Relaxed structures: PtS2 on MoTe2

In the stack, the two sheets are strained by up to about 3% to share a cell.

The stack (Mo7Pt7S14Te14), relaxed in r2SCAN+rVV10:
42
Lattice="9.3506 0 0 -4.6753 8.0979 0 0 0 23.6736" pbc="T T F"
Te 4.007 0.771 6.997
Te 0.668 1.928 6.997
Te 6.679 3.085 6.997
Te 3.34 4.242 6.997
Te 0 5.399 6.996
Te -3.34 6.555 6.997
Te 2.672 7.712 6.997
Mo 0 0 8.797
Mo 6.01 1.157 8.795
Mo 2.673 2.315 8.795
Mo -0.668 3.469 8.794
Mo 5.344 4.627 8.796
Mo 2.004 5.785 8.795
Mo -1.337 6.942 8.795
Te 4.007 0.772 10.598
Te 0.673 1.928 10.593
Te 6.679 3.081 10.597
Te 3.341 4.246 10.594
Te -0.003 5.397 10.586
Te -3.341 6.553 10.598
Te 2.668 7.716 10.597
S 5.656 0.943 14.182
S -0.364 2.099 14.187
S 2.981 3.251 14.187
S 6.321 4.414 14.184
S 0.312 5.57 14.195
S 3.651 6.723 14.184
S -2.36 7.884 14.183
Pt 0.31 0.17 15.426
Pt 3.65 1.327 15.427
Pt 6.989 2.484 15.428
Pt 0.978 3.64 15.429
Pt 4.318 4.798 15.426
Pt -1.694 5.954 15.428
Pt 1.646 7.112 15.429
S 7.658 0.557 16.669
S 1.646 1.711 16.67
S 4.984 2.869 16.671
S -1.026 4.026 16.671
S 2.314 5.183 16.67
S 5.652 6.34 16.67
S -0.357 7.496 16.671
